Relaxed structures from a DFT study of C on Si's site in Si (Fd-3m)

They can include metastable forms, forms that only their symmetry keeps from distorting, and reference structures, such as a clean host or a free molecule. Many lattices were held, and may come from another functional. Learned potentials proposed many of the starting structures, and made any amorphous part.

A supercell with the defect (1 C and 63 Si atoms), relaxed in HSE06:
64
Lattice="10.8884 0 0 0 0 10.8885 0 -10.8885 0" pbc="T T T"
Si 5.93 -10.402 0.489
Si 3.596 -1.849 0.485
Si 0.681 -10.208 0.682
Si 3.399 -7.491 0.684
Si 8.815 -7.518 0.68
Si 6.125 -4.763 0.682
Si 0.708 -4.736 0.674
Si 8.842 -2.045 0.684
Si 4.758 -8.911 1.976
Si 10.205 -8.848 2.04
Si 2.043 -6.119 2.038
Si 7.485 -6.127 2.04
Si 10.213 -3.401 2.039
Si 4.773 -3.337 1.975
Si 2.108 -0.672 1.974
Si 7.421 -0.686 1.976
Si 3.4 -10.208 3.401
Si 8.814 -10.212 3.372
Si 0.678 -7.486 3.405
Si 6.121 -7.518 3.372
Si 8.847 -4.766 3.405
Si 3.407 -4.736 3.373
Si 0.708 -2.036 3.373
Si 6.125 -2.044 3.401
Si 2.042 -8.849 4.767
Si 7.485 -8.847 4.758
Si 4.764 -6.126 4.762
Si 10.208 -6.124 4.763
Si 2.043 -3.401 4.757
Si 7.483 -3.402 4.767
Si 4.764 -0.68 4.763
Si 10.207 -0.68 4.762
Si 6.125 -10.208 6.129
Si 8.847 -7.486 6.125
Si 0.678 -4.766 6.125
Si 3.398 -2.046 6.128
Si 0.71 -10.214 6.156
Si 3.403 -7.519 6.156
Si 6.118 -4.734 6.156
Si 8.814 -2.041 6.156
Si 4.766 -8.908 7.546
Si 10.214 -8.849 7.486
Si 2.042 -6.129 7.487
Si 7.484 -6.119 7.486
Si 10.204 -3.402 7.487
Si 4.756 -3.339 7.549
Si 2.105 -0.688 7.549
Si 7.424 -0.678 7.546
Si 8.841 -10.208 8.846
Si 6.125 -7.492 8.846
Si 3.399 -4.764 8.846
Si 0.68 -2.045 8.846
Si 0.71 -7.519 8.851
Si 8.813 -4.733 8.851
Si 3.592 -10.402 9.039
Si 5.93 -1.852 9.039
Si 2.106 -8.911 10.214
Si 7.425 -8.908 10.207
Si 4.764 -6.126 10.207
Si 10.207 -6.125 10.205
Si 2.107 -3.337 10.197
Si 7.421 -3.338 10.214
C 4.768 -0.676 10.201
Si 10.207 -0.68 10.207

A supercell with the defect (1 C and 63 Si atoms), relaxed in PBEsol:
64
Lattice="10.8884 0 0 0 0 10.8885 0 -10.8885 0" pbc="T T T"
Si 5.927 -10.406 0.487
Si 3.601 -1.843 0.481
Si 0.681 -10.208 0.682
Si 3.399 -7.49 0.684
Si 8.814 -7.519 0.681
Si 6.125 -4.763 0.682
Si 0.709 -4.735 0.672
Si 8.842 -2.045 0.684
Si 4.759 -8.913 1.974
Si 10.205 -8.848 2.041
Si 2.043 -6.119 2.039
Si 7.484 -6.127 2.041
Si 10.213 -3.402 2.039
Si 4.772 -3.333 1.971
Si 2.111 -0.673 1.971
Si 7.419 -0.685 1.974
Si 3.4 -10.207 3.401
Si 8.813 -10.212 3.37
Si 0.678 -7.486 3.405
Si 6.121 -7.519 3.37
Si 8.847 -4.766 3.405
Si 3.409 -4.734 3.372
Si 0.709 -2.034 3.372
Si 6.126 -2.044 3.401
Si 2.041 -8.85 4.767
Si 7.485 -8.847 4.758
Si 4.765 -6.126 4.763
Si 10.208 -6.125 4.763
Si 2.043 -3.401 4.756
Si 7.483 -3.403 4.767
Si 4.764 -0.68 4.763
Si 10.206 -0.679 4.763
Si 6.124 -10.208 6.13
Si 8.847 -7.485 6.125
Si 0.678 -4.766 6.124
Si 3.398 -2.046 6.128
Si 0.711 -10.215 6.157
Si 3.403 -7.52 6.157
Si 6.117 -4.733 6.157
Si 8.813 -2.041 6.157
Si 4.761 -8.911 7.548
Si 10.214 -8.849 7.486
Si 2.041 -6.129 7.487
Si 7.484 -6.119 7.486
Si 10.204 -3.403 7.487
Si 7.421 -0.683 7.548
Si 4.756 -3.336 7.552
Si 2.108 -0.687 7.552
Si 8.839 -10.207 8.846
Si 6.125 -7.493 8.846
Si 3.399 -4.764 8.846
Si 0.68 -2.045 8.846
Si 0.712 -7.52 8.852
Si 8.812 -4.732 8.852
Si 3.595 -10.407 9.043
Si 5.925 -1.849 9.043
Si 2.109 -8.914 10.212
Si 7.422 -8.91 10.211
Si 4.764 -6.126 10.206
Si 10.206 -6.126 10.205
Si 2.111 -3.334 10.199
Si 7.418 -3.335 10.212
C 4.77 -0.674 10.201
Si 10.206 -0.68 10.206

A supercell with the defect (1 C and 63 Si atoms), relaxed in RPBE:
64
Lattice="10.8884 0 0 0 0 10.8885 0 -10.8885 0" pbc="T T T"
Si 5.933 -10.4 0.493
Si 3.594 -1.85 0.487
Si 0.681 -10.208 0.681
Si 3.399 -7.491 0.683
Si 8.815 -7.517 0.68
Si 6.125 -4.763 0.681
Si 0.708 -4.736 0.672
Si 8.842 -2.045 0.683
Si 4.76 -8.911 1.977
Si 10.205 -8.849 2.04
Si 2.043 -6.12 2.039
Si 7.484 -6.127 2.04
Si 10.213 -3.401 2.039
Si 4.771 -3.337 1.974
Si 2.108 -0.674 1.974
Si 7.421 -0.684 1.976
Si 3.4 -10.207 3.401
Si 8.815 -10.212 3.372
Si 0.679 -7.486 3.404
Si 6.12 -7.518 3.372
Si 8.847 -4.766 3.404
Si 3.409 -4.735 3.373
Si 0.708 -2.034 3.373
Si 6.125 -2.044 3.4
Si 2.041 -8.85 4.767
Si 7.485 -8.848 4.758
Si 4.764 -6.126 4.763
Si 10.208 -6.125 4.763
Si 2.043 -3.401 4.757
Si 7.483 -3.403 4.767
Si 4.764 -0.681 4.763
Si 10.206 -0.679 4.763
Si 6.125 -10.208 6.129
Si 8.847 -7.486 6.125
Si 0.678 -4.766 6.124
Si 3.398 -2.045 6.128
Si 0.71 -10.215 6.156
Si 3.404 -7.518 6.156
Si 6.117 -4.734 6.156
Si 8.814 -2.04 6.156
Si 4.762 -8.908 7.546
Si 10.213 -8.849 7.487
Si 2.042 -6.129 7.487
Si 7.484 -6.119 7.486
Si 10.204 -3.402 7.487
Si 4.757 -3.339 7.549
Si 2.106 -0.686 7.549
Si 7.424 -0.682 7.546
Si 8.84 -10.207 8.846
Si 6.125 -7.492 8.846
Si 3.4 -4.763 8.846
Si 0.681 -2.044 8.846
Si 0.711 -7.519 8.852
Si 8.814 -4.733 8.852
Si 3.59 -10.4 9.037
Si 5.932 -1.854 9.037
Si 2.106 -8.912 10.211
Si 7.424 -8.908 10.211
Si 4.764 -6.126 10.207
Si 10.207 -6.126 10.205
Si 2.107 -3.337 10.2
Si 7.421 -3.338 10.211
C 4.769 -0.676 10.202
Si 10.207 -0.68 10.207
